Relaxed structures: Sc2RhIn8

One point defect at a time was put into Sc2RhIn8: In vacancy (site 1 of 3); In vacancy (site 3 of 3). The perfect cell has 33 atoms. Its lattice was held, and the atoms relaxed.

Sc2RhIn8 (P4/mmm), relaxed in PBEsol:
{"group": "P4/mmm", "cell": {"a": 4.507, "c": 11.705}, "sites": [["In", "2e", 0, 0.5, 0.5], ["In", "2h", 0.5, 0.5, 0.3106], ["In", "4i", 0, 0.5, 0.1284], ["Rh", "1a", 0, 0, 0], ["Sc", "2g", 0, 0, 0.3117]]}

A neutral In vacancy (site 1 of 3) in Sc2RhIn8 (P4/mmm), 33-atom cell, relaxed in PBEsol:
{"group": "P2/m", "cell": {"a": 6.374, "b": 11.705, "c": 10.078, "beta": 108.43}, "sites": [["In", "1e", 0.5, 0.5, 0], ["In", "2i", 0, 0.1299, 0], ["In", "2j", 0.5, 0.1287, 0], ["In", "2l", 0.5, 0.3119, 0.5], ["In", "2n", 0.1642, 0.5, 0.3194], ["In", "2n", 0.3323, 0.5, 0.661], ["In", "4o", 0.1597, 0.3195, 0.8411], ["In", "4o", 0.1677, 0.1287, 0.3341], ["In", "4o", 0.3284, 0.1286, 0.6695], ["Rh", "1c", 0, 0, 0.5], ["Rh", "2m", 0.331, 0, 0.1656], ["Sc", "2k", 0, 0.312, 0.5], ["Sc", "4o", 0.3432, 0.3084, 0.17]]}

A neutral In vacancy (site 3 of 3) in Sc2RhIn8 (P4/mmm), 33-atom cell, relaxed in PBEsol:
32
Lattice="4.5069 4.5069 0 -9.0139 4.5069 0 0 0 11.7048" pbc="T T T"
Rh -4.507 4.507 0.032
In -4.556 2.298 1.536
In -2.161 4.395 1.475
In 2.253 4.507 1.46
In -6.853 4.619 1.475
In -4.458 6.716 1.536
In -2.125 2.235 3.53
In 2.125 2.272 3.53
Sc -4.507 4.507 3.639
In -2.253 6.76 3.642
Sc 0.014 4.555 3.655
Sc -4.521 8.966 3.655
In -4.432 2.27 5.833
In 0 2.253 5.825
In -6.776 4.514 5.824
In -2.238 4.499 5.824
In 2.253 4.507 5.843
In -4.582 6.744 5.833
Sc -4.507 4.507 8.01
In -2.253 6.76 7.997
In 2.164 2.24 8.121
In -2.164 2.267 8.121
Sc 0.009 4.52 8.054
Sc -4.516 9.001 8.054
In -4.495 2.331 10.148
In -4.519 6.682 10.148
In -6.774 4.475 10.192
In -2.24 4.539 10.192
In 2.253 4.507 10.177
In 0 2.253 10.813
Rh 0.014 4.691 11.654
Rh -4.52 8.83 11.654
